Relaxed structures: RaGa2SiSe6

One point defect at a time was put into RaGa2SiSe6: Se vacancy (site 2 of 6); Se interstitial. The perfect cell has 30 atoms. Its lattice was held, and the atoms relaxed.

RaGa2SiSe6 (P1), relaxed in HSE06:
30
Lattice="4.017 5.2022 6.3905 7.5133 -6.5216 -0.0903 0.5784 7.8965 -6.4436" pbc="T T T"
Se 1.398 4.894 -4.579
Ga 5.695 4.325 -3.85
Se 5.578 -0.073 -3.554
Se 4.605 6.468 -3.542
Si 2.482 5.984 -2.903
Se 8.816 1.414 -2.82
Se 6.778 -3.244 -1.702
Se 5.805 3.297 -1.69
Se 4.833 9.837 -1.677
Ga 10.063 2.852 -1.283
Ga 3.522 2.833 -1.205
Se 3.409 -1.552 -0.877
Se 2.436 4.988 -0.865
Se 8.977 5.006 -0.942
Ra 0.13 0.034 -0.052
Ra 6.67 0.052 -0.13
Ra 5.698 6.592 -0.118
Se 9.964 1.566 0.743
Se 3.423 1.547 0.821
Se 8.991 8.106 0.755
Se 7.36 -2.984 1.787
Se 6.388 3.556 1.8
Ga 10.684 2.987 2.528
Ga 4.144 2.969 2.606
Se 3.054 5.111 2.914
Si 8.444 -1.893 3.462
Si 7.472 4.647 3.475
Se 7.265 0.057 3.636
Se 6.292 6.597 3.648
Ga 8.512 1.495 5.173

A neutral Se vacancy (site 2 of 6) in RaGa2SiSe6 (P1), 30-atom cell, relaxed in HSE06:
29
Lattice="4.017 5.2022 6.3905 7.5133 -6.5216 -0.0903 0.5784 7.8965 -6.4436" pbc="T T T"
Se 1.381 5.561 -4.354
Ga 5.617 4.302 -3.856
Se 5.541 0.039 -3.489
Se 4.711 6.533 -3.49
Si 2.575 6.521 -2.619
Se 6.778 -3.165 -1.75
Se 5.73 3.272 -1.698
Se 4.929 9.756 -1.696
Ga 2.697 8.885 -1.404
Ga 3.424 2.918 -1.211
Se 9.019 4.577 -1.112
Se 3.351 -1.595 -0.906
Se 2.436 5.13 -0.791
Ra 5.805 6.497 -0.126
Ra 6.456 -0.098 0.087
Se 8.936 8.111 0.696
Se 3.357 1.572 0.804
Se 10.19 1.575 0.816
Se 7.306 -3.1 1.742
Se 6.441 3.544 1.789
Ga 10.75 3.18 2.508
Ga 4.208 2.907 2.607
Se 3.036 5.009 2.863
Si 8.463 -2.097 3.432
Si 7.445 4.688 3.487
Se 7.319 -0.11 3.663
Se 6.216 6.62 3.655
Ga 8.52 1.484 5.095
Ra 3.997 5.247 6.148

A neutral Se vacancy (site 2 of 6) in RaGa2SiSe6 (P1), 30-atom cell, relaxed in PBEsol:
29
Lattice="3.9817 5.1205 6.3069 7.402 -6.4374 -0.0456 0.5166 7.7757 -6.3263" pbc="T T T"
Se 1.388 5.384 -4.362
Ga 5.507 4.208 -3.764
Se 5.501 0.094 -3.384
Se 4.638 6.45 -3.419
Si 2.479 6.415 -2.593
Se 6.703 -3.124 -1.658
Se 5.64 3.221 -1.588
Se 4.848 9.602 -1.571
Ga 2.594 8.744 -1.381
Ga 3.325 2.857 -1.149
Se 8.84 4.512 -0.996
Se 3.278 -1.55 -0.814
Se 2.345 5.066 -0.724
Ra 5.646 6.399 -0.074
Ra 6.38 -0.074 0.117
Se 8.744 7.91 0.746
Se 3.27 1.492 0.848
Se 9.937 1.484 0.87
Se 7.24 -3.093 1.691
Se 6.404 3.463 1.751
Ga 10.589 3.111 2.506
Ga 4.184 2.855 2.602
Se 3.053 4.983 2.828
Si 8.355 -2.065 3.404
Si 7.359 4.628 3.475
Se 7.175 -0.093 3.618
Se 6.069 6.529 3.609
Ga 8.402 1.453 5.066
Ra 3.939 5.164 6.098

A neutral Se vacancy (site 2 of 6) in RaGa2SiSe6 (P1), 30-atom cell, relaxed in r2SCAN:
29
Lattice="4.0308 5.1948 6.3914 7.5111 -6.5271 -0.0607 0.5398 7.8878 -6.4211" pbc="T T T"
Se 1.379 5.494 -4.363
Ga 5.591 4.292 -3.824
Se 5.541 0.035 -3.471
Se 4.682 6.518 -3.469
Si 2.535 6.494 -2.616
Se 6.768 -3.177 -1.722
Se 5.707 3.264 -1.669
Se 4.895 9.733 -1.659
Ga 2.658 8.874 -1.389
Ga 3.404 2.904 -1.189
Se 8.988 4.574 -1.053
Se 3.347 -1.591 -0.884
Se 2.412 5.114 -0.775
Ra 5.769 6.495 -0.082
Ra 6.476 -0.076 0.112
Se 8.89 8.1 0.741
Se 3.337 1.57 0.829
Se 10.131 1.559 0.858
Se 7.323 -3.116 1.764
Se 6.45 3.524 1.811
Ga 10.742 3.155 2.539
Ga 4.215 2.899 2.626
Se 3.06 5.013 2.871
Si 8.476 -2.099 3.457
Si 7.455 4.681 3.506
Se 7.332 -0.105 3.673
Se 6.213 6.612 3.661
Ga 8.524 1.479 5.122
Ra 4.006 5.243 6.182

A neutral Se interstitial in RaGa2SiSe6 (P1), 30-atom cell, relaxed in HSE06:
31
Lattice="4.017 5.2022 6.3905 7.5133 -6.5216 -0.0903 0.5784 7.8965 -6.4436" pbc="T T T"
Se 1.46 4.833 -4.581
Ga 5.72 4.337 -3.86
Se 5.523 -0.197 -3.553
Se 4.692 6.512 -3.622
Se 8.802 1.482 -3.323
Si 2.525 6.095 -3.046
Ga 9.747 2.976 -1.684
Se 5.8 3.302 -1.709
Se 4.596 9.676 -1.625
Se 6.828 -3.204 -1.436
Ga 3.486 2.956 -1.245
Se 2.444 5.171 -0.962
Se 8.916 5.191 -1.046
Se 3.248 -1.61 -0.896
Ra 5.782 6.575 -0.224
Ra 6.261 -0.106 -0.043
Se 8.65 2.2 0.262
Se 3.265 1.626 0.749
Se 8.982 8.101 0.772
Se 10.389 1.133 1.337
Se 7.368 -2.914 1.79
Se 6.181 3.591 1.852
Ga 4.016 2.846 2.666
Ga 10.858 2.96 2.774
Se 3.077 5.023 2.938
Si 8.405 -1.715 3.399
Se 7.301 0.267 3.529
Si 7.384 4.62 3.473
Se 6.317 6.645 3.608
Ga 8.523 1.515 5.21
Ra 4.093 5.169 6.236

A neutral Se interstitial in RaGa2SiSe6 (P1), 30-atom cell, relaxed in PBEsol:
31
Lattice="3.9817 5.1205 6.3069 7.402 -6.4374 -0.0456 0.5166 7.7757 -6.3263" pbc="T T T"
Se 1.444 4.715 -4.567
Ga 5.624 4.267 -3.765
Se 5.467 -0.177 -3.474
Se 4.627 6.455 -3.528
Se 8.581 1.438 -3.214
Si 2.456 5.992 -2.991
Ga 9.565 2.925 -1.599
Se 5.739 3.248 -1.607
Se 4.524 9.519 -1.517
Se 6.753 -3.192 -1.353
Ga 3.414 2.898 -1.191
Se 2.369 5.101 -0.888
Se 8.762 5.137 -0.928
Se 3.171 -1.582 -0.81
Ra 5.655 6.47 -0.172
Ra 6.178 -0.104 -0.026
Se 8.451 2.228 0.354
Se 3.172 1.528 0.766
Se 8.808 7.906 0.841
Se 10.152 1.014 1.38
Se 7.33 -2.896 1.754
Se 6.085 3.527 1.805
Ga 3.95 2.768 2.65
Ga 10.708 2.862 2.767
Se 3.099 4.985 2.901
Si 8.295 -1.657 3.382
Se 7.133 0.299 3.484
Si 7.284 4.541 3.453
Se 6.192 6.559 3.557
Ga 8.406 1.467 5.181
Ra 4.04 5.081 6.155

A neutral Se interstitial in RaGa2SiSe6 (P1), 30-atom cell, relaxed in r2SCAN:
31
Lattice="4.0308 5.1948 6.3914 7.5111 -6.5271 -0.0607 0.5398 7.8878 -6.4211" pbc="T T T"
Se 1.449 4.815 -4.569
Ga 5.696 4.33 -3.826
Se 4.669 6.504 -3.593
Se 5.517 -0.209 -3.539
Se 8.772 1.461 -3.262
Si 2.502 6.08 -3.025
Se 5.78 3.285 -1.683
Ga 9.723 2.964 -1.634
Se 4.57 9.664 -1.602
Se 6.814 -3.222 -1.415
Ga 3.468 2.946 -1.222
Se 8.889 5.177 -0.999
Se 3.235 -1.617 -0.874
Se 2.422 5.157 -0.936
Ra 5.76 6.571 -0.181
Ra 6.261 -0.111 -0.023
Se 8.632 2.203 0.31
Se 3.246 1.619 0.768
Se 8.944 8.088 0.82
Se 10.362 1.109 1.381
Se 7.385 -2.927 1.81
Se 6.177 3.581 1.867
Ga 4.016 2.84 2.673
Ga 10.857 2.937 2.804
Se 3.089 5.02 2.937
Si 8.41 -1.716 3.42
Se 7.297 0.267 3.546
Si 7.387 4.607 3.49
Se 6.317 6.636 3.62
Ga 8.525 1.503 5.233
Ra 4.097 5.166 6.252
